Relaxed structures: amorphous Hf65Sc35 oxide

A learned potential made each cell by melting and quenching, and DFT then relaxed it at 0 K.

A cell of the glass, with its volume free (Hf23O64Sc12), relaxed in r2SCAN+rVV10:
99
Lattice="10.6524 0 0 0 10.6524 0 0 0 10.6524" pbc="T T T"
Hf 3.525 1.863 0.173
O 1.617 2.758 0.219
Hf 5.147 9.616 0.315
O 0.673 5.204 0.446
O 10.071 10.281 0.413
O 8.389 1.672 0.497
O 5.612 7.493 0.724
Hf 2.478 6.078 0.829
O 7.29 9.502 0.766
O 2.978 10.475 0.902
O 7.29 5.534 1.105
Hf 7.91 3.523 1.193
Hf 7.761 7.499 1.29
O 4.451 5.349 1.559
Hf 8.58 0.103 1.758
Hf 0.856 3.451 1.969
O 3.955 2.088 2.084
O 9.574 4.169 2.286
O 2.758 7.35 2.294
O 4.772 9.381 2.301
O 1.266 1.462 2.465
O 6.571 3.096 2.502
O 2.302 4.617 2.46
Hf 4.746 7.195 2.634
O 9.14 7.508 2.722
Sc 3.006 0.39 2.77
O 6.925 0.247 3.051
O 8.993 1.714 3.138
Sc 4.36 3.778 3.147
O 9.862 9.939 3.073
O 6.678 7.822 3.272
Sc 0.191 8.204 3.741
Hf 0.035 0.863 3.954
O 1.575 9.954 3.975
O 4.814 5.602 4.131
Hf 7.195 2.005 4.158
O 0.422 3.065 4.16
Hf 5.811 9.672 4.154
Hf 9.428 4.374 4.385
O 4.112 0.123 4.472
O 7.584 5.31 4.476
O 4.229 8.127 4.493
O 3.147 2.891 4.591
O 10.058 6.254 4.719
Hf 8.122 7.352 4.736
O 5.689 3.236 4.82
Sc 3.316 6.323 5.195
O 1.71 7.557 5.229
O 9.725 8.659 5.332
Hf 2.852 9.361 5.439
O 6.328 0.734 5.495
O 8.416 2.956 5.492
O 7.049 8.954 5.61
Sc 4.445 1.819 5.806
Hf 1.62 2.943 5.87
O 10.59 0.791 5.95
O 2.184 4.937 6.016
Hf 6.037 4.948 5.991
O 10.389 4.275 6.337
O 2.613 1.053 6.385
Sc 0.54 6.235 6.517
O 7.445 6.562 6.571
O 4.471 6.149 6.854
O 4.515 9.221 6.851
Hf 10.432 9.648 7.019
O 4.577 3.511 7.138
O 1.795 9.295 7.182
Hf 6.564 10.234 7.252
O 6.94 3.908 7.483
Hf 8.909 3.685 7.582
O 4.959 0.954 7.678
O 10.142 7.622 7.815
O 1.821 3.192 7.889
O 8.517 9.608 7.878
Sc 3.318 10.477 8.035
Sc 3.129 4.732 8.093
O 7.368 1.244 8.254
O 1.419 5.903 8.327
Hf 7.998 7.444 8.348
Sc 4.729 7.615 8.387
Hf 5.808 2.569 8.634
O 9.13 5.375 8.612
O 0.136 0.069 8.736
O 6.363 8.818 8.749
O 9.642 2.456 8.902
O 6.334 6.344 8.973
Sc 0.916 2.056 9.126
Sc 8.923 0.544 9.412
O 2.417 0.792 9.452
O 3.823 9.03 9.525
Hf 0.003 6.453 9.628
O 3.728 6.083 9.733
O 4.258 3.512 9.78
O 6.771 3.634 10.161
O 8.861 7.435 10.243
O 5.257 0.906 10.297
Hf 5.595 5.322 10.498
Sc 1.278 9.79 10.458
O 1.283 7.751 10.584

A cell of the glass, with its volume free (Hf23O64Sc12), relaxed in r2SCAN+rVV10:
99
Lattice="10.796 0 0 0 10.796 0 0 0 10.796" pbc="T T T"
Sc 7.411 2.039 0.005
O 7.241 4.205 0.167
O 10.557 8.812 0.209
O 8.231 0.233 0.288
O 1.612 7.038 0.668
O 6.049 9.473 0.824
O 5.58 1.529 1.052
Hf 1.685 1.568 1.071
Hf 4.344 10.616 1.139
O 4.78 4.026 1.167
Hf 5.98 5.633 1.246
O 10.683 0.84 1.312
Hf 0.82 5.361 1.634
O 2.309 10.364 1.56
O 9.576 4.667 1.705
Hf 1.157 8.787 1.731
O 7.46 7.08 1.81
Sc 8.934 0.421 2.232
O 7.887 2.217 2.162
O 0.88 3.206 2.272
O 4.843 7.028 2.265
O 3.204 1.928 2.399
Hf 5.866 2.916 2.599
Hf 6.291 8.54 2.607
O 10.606 6.713 2.743
O 6.84 4.693 2.839
O 2.345 5.179 2.917
Sc 8.584 6.009 3.104
O 4.721 10.02 3.104
O 10.754 9.517 3.224
O 7.778 9.82 3.244
O 2.05 7.955 3.349
Sc 9.795 3.161 3.366
Hf 2.453 3.331 3.711
Sc 3.49 6.637 3.691
O 9.71 1.295 3.933
O 4.451 4.052 3.875
O 5.508 1.857 4.301
O 8.907 7.497 4.496
Hf 0.14 7.835 4.495
Sc 0.321 0.194 4.605
O 8.829 4.529 4.561
O 6.211 8.057 4.557
Hf 4.404 0.202 4.843
O 2.374 1.046 4.782
O 0.643 3.449 4.861
Hf 7.986 9.201 5.171
O 1.133 6.284 5.416
O 3.91 6.99 5.617
Hf 4.976 3.386 5.706
O 9.843 9.672 5.759
O 6.297 10.415 5.832
O 2.958 3.651 5.885
O 1.336 8.866 5.862
O 3.826 9.62 6.158
Hf 7.899 4.5 6.399
O 5.864 5.068 6.376
Hf 5.307 8.335 6.37
O 0.234 0.996 6.514
O 6.85 2.702 6.541
Hf 0.329 4.735 6.456
Hf 2.16 1.893 6.642
O 4.359 1.57 6.674
O 9.52 5.975 6.775
Sc 2.353 7.348 6.8
O 9.485 3.421 6.949
O 7.348 8.126 6.854
Hf 0.562 9.858 7.456
Hf 6.315 0.961 7.583
O 2.172 0.375 7.883
O 1.041 3.177 7.852
O 1.383 5.913 8.007
O 8.248 0.621 8.056
Hf 9.835 1.842 8.111
Hf 8.551 7.149 8.138
O 4.758 7.41 8.118
O 7.539 5.342 8.31
O 10.099 8.5 8.329
Sc 5.463 5.508 8.438
O 5.407 10.009 8.432
O 1.904 8.602 8.494
O 4.043 4.201 8.923
Sc 3.39 10.083 8.916
O 10.652 0.231 9.083
Sc 2.009 4.325 9.207
O 6.001 1.995 9.277
O 7.71 8.586 9.483
Sc 0.59 7.216 9.699
O 9.232 2.795 9.788
Hf 5.719 8.467 9.844
O 9.429 6.508 9.852
Hf 9.254 9.831 9.931
O 5.802 6.495 10.222
O 3.398 0.844 10.398
Sc 4.356 2.722 10.419
O 0.485 4.978 10.433
Hf 9.111 4.663 10.515
O 3.893 9.075 10.56
O 2.3 3.062 10.656

A cell of the glass, with its volume free (Hf22O62Sc12), relaxed in r2SCAN+rVV10:
96
Lattice="10.5744 0 0 0 10.5744 0 0 0 10.5744" pbc="T T T"
Hf 5.514 8.364 0.134
Sc 9.129 8.599 0.203
O 4.417 1.242 0.322
Hf 7.496 5.714 0.398
O 4.201 3.719 0.54
O 8.283 10.406 0.506
O 9.777 6.589 0.58
Hf 3.974 5.723 0.738
O 7.41 7.708 0.856
O 9.779 2.093 1.006
O 1.208 4.352 0.952
O 1.922 6.972 1.191
O 2.536 9.98 1.449
O 1.76 1.868 1.452
O 5.6 9.827 1.463
O 7 1.685 1.58
O 10.381 8.917 1.748
Hf 0.295 0.362 1.815
Hf 5.806 3.236 1.827
O 8.38 4.536 1.763
O 5.877 5.273 1.811
O 4.502 7.455 1.778
Sc 4.153 0.518 2.223
Sc 0.03 7.053 2.444
Hf 7.312 10.419 2.399
Hf 2.271 3.515 2.515
Sc 2.83 8.295 2.48
O 3.401 5.198 2.704
O 4.161 2.509 2.979
O 9.152 0.409 3.064
Sc 8.436 4.324 3.65
O 5.821 0.615 3.68
O 6.655 3.3 3.67
Hf 5.132 5.876 3.706
O 1.042 0.184 3.765
O 1.482 7.477 3.751
O 7.19 8.899 3.771
O 3.735 9.673 3.803
O 0.874 3.617 3.856
O 7.138 5.831 4.065
O 9.605 6.284 4.079
O 5.093 7.536 4.671
O 9.667 8.806 4.877
Hf 5.545 9.499 4.945
Hf 9.878 0.274 4.958
Hf 5.396 2.381 4.993
Hf 7.92 7.426 5.015
O 9.124 2.228 5.074
O 4.675 4.496 5.115
Sc 2.417 10.297 5.126
Hf 0.435 7.314 5.468
O 3.638 1.387 5.568
Sc 0.344 3.325 5.715
O 6.396 0.855 6.079
O 0.912 1.056 6.226
O 1.712 8.678 6.169
O 0.785 5.491 6.369
O 7.012 8.884 6.393
O 6.489 3.317 6.534
O 6.94 6.396 6.709
O 9.305 7.158 6.695
O 4.307 9.453 6.653
O 2.011 3.382 6.805
O 9.033 0.291 6.869
O 9.226 3.822 6.899
Sc 5.469 5.094 6.856
Hf 8.103 2.121 7.001
O 3.711 6.51 7.178
Hf 2.63 1.595 7.352
Hf 2.422 5.11 7.781
Sc 9.706 5.429 7.754
Hf 2.956 8.339 7.795
Sc 5.874 10.452 7.776
Hf 7.771 7.821 7.972
O 4.248 3.936 8.101
O 1.983 10.279 8.181
O 4.348 1.052 8.312
Sc 10.437 10.564 8.355
O 1.335 7.068 8.49
O 6.882 1.497 8.755
O 9.399 8.871 8.828
O 9.573 1.958 8.92
O 0.463 4.484 9.034
O 8.237 6.094 9.077
O 6.544 9.003 9.064
O 2.292 2.187 9.302
Hf 4.958 2.632 9.48
O 3.799 8.868 9.604
O 2.866 5.503 9.7
Sc 2.756 0.174 10.115
O 5.565 6.358 10.12
O 0.596 0.274 10.297
Hf 0.65 2.734 10.311
Hf 0.975 6.087 10.279
O 6.735 3.516 10.386
Hf 8.111 1.761 10.455

A cell of the glass, with its volume free (Hf22O62Sc12), relaxed in r2SCAN+rVV10:
96
Lattice="10.6573 0 0 0 10.6573 0 0 0 10.6573" pbc="T T T"
Sc 1.732 5.892 0.007
Hf 9.753 8.614 0.068
O 6.125 5.296 0.308
O 8.636 6.876 0.26
O 5.079 2.806 0.429
O 2.363 3.13 0.354
O 8.539 10.177 0.447
O 5.787 10.504 0.518
Hf 7.096 3.492 0.594
Hf 4.319 9.086 0.617
O 9.505 2.716 1.058
O 3.326 0.161 1.244
O 0.616 4.814 1.443
O 3.179 5.641 1.413
Sc 6.72 6.904 1.374
O 2.703 8.181 1.566
Sc 1.527 9.895 1.647
Hf 4.935 1.315 1.826
Hf 8.729 0.974 1.88
O 10.505 8.538 1.993
O 6.934 1.952 2.065
O 0.167 0.646 2.192
Sc 2.521 3.949 2.244
O 7.992 4.6 2.18
O 5.233 8.18 2.202
Hf 9.929 3.978 2.668
Hf 3.782 6.858 2.89
O 5.603 5.87 3.039
O 7.97 7.268 3.07
O 8.251 10.084 3.096
O 3.774 2.499 3.227
O 5.138 0.136 3.519
O 1.054 3.144 3.467
O 9.327 2.173 3.622
Hf 9.422 8.472 3.645
O 3.051 5.136 3.942
O 2.129 10.34 3.924
Hf 7.287 5.517 3.97
Hf 0.592 1.23 4.111
Sc 6.795 10.045 4.42
O 9.48 4.892 4.486
O 0.094 7.321 4.727
O 3.114 7.715 4.667
O 10.468 9.969 4.705
Hf 3.761 0.376 4.991
O 6.954 3.839 4.965
Hf 3.384 3.485 5.073
O 7.635 0.924 5.397
Sc 8.648 2.895 5.438
O 2.148 1.805 5.521
Hf 1.423 8.802 5.466
O 8.237 8.894 5.609
O 4.712 2.018 5.834
O 7.058 6.403 5.795
O 10.301 1.566 6.011
Hf 0.074 5.696 6.043
O 5.42 10.133 5.981
O 4.519 4.738 6.119
O 1.762 4.471 6.191
Sc 3.303 6.335 6.178
O 2.986 9.781 6.499
Sc 9.402 10.431 6.503
Sc 6.385 4.686 6.819
Hf 6.27 1.261 6.88
O 9.93 3.942 6.923
O 1.583 7.153 6.856
Hf 0.973 2.717 7.166
O 7.389 2.933 7.212
Hf 7.807 7.697 7.233
O 0.419 9.538 7.151
O 9.568 6.588 7.393
O 4.565 7.201 7.53
Hf 4.547 9.265 7.742
O 8.088 0.543 7.927
O 6.493 8.918 8.099
O 2.692 2.605 8.175
O 7.201 6.095 8.393
O 5.363 0.438 8.497
O 5.431 4.148 8.6
Sc 8.675 2.443 8.673
Sc 1.379 8.763 8.723
O 10.649 2.031 8.83
O 8.802 8.739 8.874
Hf 9.336 5.854 9.32
Hf 5.312 6.143 9.288
O 0.441 4.749 9.439
O 3.338 8.981 9.358
Hf 3.806 3.415 9.548
O 3.354 5.413 9.474
Hf 7.157 10.341 9.575
O 8.456 4.13 9.788
O 0.424 7.246 9.777
O 7.502 1.733 10.112
O 5.699 7.806 10.374
O 0.765 9.75 10.358
Sc 0.456 3.069 10.495

A cell of the glass, with its volume free (Hf23O64Sc12), relaxed in r2SCAN+rVV10:
99
Lattice="10.8009 0 0 0 10.8009 0 0 0 10.8009" pbc="T T T"
O 2.986 3.81 0.325
O 1.817 9.736 0.352
O 5.569 3.737 0.509
Hf 9.044 1.327 0.634
Sc 1.054 3.354 0.618
Sc 7.484 4.522 0.623
Sc 7.539 7.605 0.585
Hf 10.676 9.269 0.733
Sc 5.708 10.267 0.776
O 1.063 7.429 1.082
O 2.114 1.629 1.197
Hf 3.085 8.273 1.248
O 3.799 6.318 1.441
Sc 4.134 2.459 1.52
O 7.88 2.668 1.548
O 6.561 6.101 1.507
O 9.28 7.893 1.647
O 9.051 10.457 1.765
Hf 10.543 6.079 1.889
O 8.964 4.91 2.022
O 5.76 1.057 2.092
O 10.453 2.155 2.093
O 6.692 8.798 2.136
O 1.198 4.766 2.17
O 4.289 9.589 2.236
O 0.709 9.945 2.771
Hf 1.286 1.08 2.886
Sc 2.909 5.562 3.093
O 3.866 3.762 3.213
Hf 8.303 9.134 3.206
Hf 8.69 3.327 3.316
O 2.474 7.894 3.279
O 3.281 0.989 3.47
Hf 6.494 6.101 3.457
Hf 5.204 0.003 3.671
O 10.533 6.806 3.7
O 7.106 4.326 3.978
O 4.737 6.504 4.184
O 7.891 7.254 4.304
Hf 0.618 8.488 4.304
O 7.259 10.461 4.334
O 1.409 2.46 4.46
O 9.902 4.369 4.64
O 9.721 9.722 4.635
O 9.135 1.958 4.796
Hf 3.555 2.558 4.82
O 2.166 6.196 5.042
O 5.266 1.51 5.054
Hf 3.593 7.887 5.093
O 4.634 9.585 5.278
Sc 9.355 6.181 5.399
O 1.947 9.107 5.617
Hf 8.681 0.286 5.738
Hf 10.75 2.936 5.832
O 10.375 7.724 6.039
O 3.307 3.989 6.344
O 0.362 0.989 6.462
O 3.185 1.44 6.531
Sc 5.109 0.215 6.812
Sc 2.043 10.656 6.827
O 7.126 0.472 7.003
Hf 2.147 5.676 6.961
O 3.668 7.213 7.04
O 0.52 4.371 7.14
O 8.707 5.42 7.365
O 9.592 2.531 7.616
O 9.363 10.407 7.632
Hf 10.413 8.51 7.934
O 5.898 9.211 7.872
O 1.014 7.009 7.988
Hf 3.394 2.942 8.076
O 8.375 8.172 8.126
O 3.52 10.084 8.126
O 5.036 1.684 8.185
O 0.94 10.001 8.354
Sc 7.385 6.5 8.462
Hf 10.72 1.039 8.589
Hf 7.556 10.021 8.626
Hf 4.343 8.241 8.718
Hf 9.563 4.183 8.805
O 2.651 4.894 8.827
O 1.909 1.691 8.919
O 4.961 3.991 8.898
O 5.556 6.668 9.361
O 7.785 3.585 9.574
Hf 6.043 2.427 9.735
Sc 1.135 6.604 9.901
O 10.427 8.048 9.906
Sc 2.936 0.115 9.991
O 3.056 7.167 10.031
O 7.434 0.877 10.057
O 10.282 2.478 10.127
O 8.229 6.064 10.166
O 10.069 10.736 10.234
Hf 4.129 5.283 10.333
O 0.009 4.994 10.391
O 7.017 9.154 10.365
O 4.277 9.299 10.514
O 4.556 1.205 10.665

A cell of the glass, with its volume free (Hf22O62Sc12), relaxed in r2SCAN+rVV10:
96
Lattice="10.4514 0 0 0 10.4514 0 0 0 10.4514" pbc="T T T"
O 5.568 4.929 0.163
O 0.087 6.584 0.159
O 3.899 9.757 0.21
O 1.791 1.425 0.58
O 8.175 5.102 0.619
O 5.167 2.346 0.67
O 2.63 4.276 0.735
Hf 1.941 9.826 0.721
O 6.711 10.226 0.652
Hf 1.743 6.086 1.186
Sc 6.451 6.291 1.402
O 0.092 3.385 1.464
O 7.814 7.974 1.477
O 7.681 2.809 1.631
Sc 9.807 8.033 1.71
O 1.837 8.082 1.749
Hf 9.579 1.538 1.789
O 0.184 10.038 2.044
Hf 2.07 2.847 2.078
O 5.341 7.919 2.26
Sc 8.98 4.539 2.425
Hf 5.839 2.714 2.594
O 0.027 6.049 2.604
Hf 6.739 9.445 2.575
O 5.258 4.587 2.771
O 8.225 0.445 2.92
O 2.842 10.065 2.921
O 5.562 0.621 3.055
O 2.697 6.222 3.051
O 0.923 1.568 3.231
O 3.747 2.465 3.235
O 7.581 5.781 3.204
Hf 3.607 8.073 3.275
O 9.182 2.851 3.739
O 1.76 4.101 3.667
Hf 0.954 9.915 4.023
Sc 3.811 4.698 4.159
O 10.193 8.2 4.168
O 7.5 8.524 4.205
Hf 3.956 0.722 4.333
Hf 0.971 6.409 4.372
O 6.511 2.623 4.614
O 4.704 6.61 4.572
Sc 0.517 2.955 4.73
Hf 8.116 1.419 4.766
Hf 6.831 6.7 4.813
O 2.179 8.122 4.759
O 4.629 9.278 4.76
O 9.87 0.319 5.114
O 10.392 4.944 5.419
O 2.209 0.352 5.457
O 4.426 3.72 5.789
O 2.369 5.766 5.915
Hf 8.941 8.91 5.854
O 7.326 10.331 5.936
O 6.614 5.198 6.175
O 8.308 7.098 6.228
O 4.708 1.122 6.263
Sc 3.799 7.16 6.316
O 1.562 2.904 6.386
O 5.871 7.747 6.586
Hf 5.54 9.73 6.635
O 8.21 2.31 6.671
Hf 6.331 3.382 6.667
O 0.368 8.843 6.857
Hf 1.037 4.774 7.12
Sc 3.452 2.637 7.151
O 3.556 8.902 7.393
Hf 1.865 10.109 7.39
O 0.306 0.986 7.938
Sc 6.743 6.411 7.93
O 8.605 9.609 8.048
O 0.303 6.28 8.123
O 4.402 6.251 8.084
Hf 8.733 1.126 8.298
O 5.036 3.407 8.332
O 2.786 1.2 8.487
O 7.56 4.534 8.506
O 10.263 3.722 8.606
O 2.393 3.885 8.559
O 5.739 9.7 8.633
Sc 10.293 8.171 8.779
O 8.404 7.094 8.909
O 6.948 1.671 9.099
Hf 1.093 2.256 9.262
Sc 4.265 8.113 9.326
O 1.614 9.173 9.304
Hf 9.303 5.368 9.4
Hf 3.939 4.874 9.525
O 6.052 7.396 9.877
Sc 7.598 8.76 9.918
Hf 5.334 0.669 10.061
O 9.596 1.543 10.169
Sc 6.853 3.485 10.168
O 3.159 6.659 10.307
O 9.579 9.025 10.442
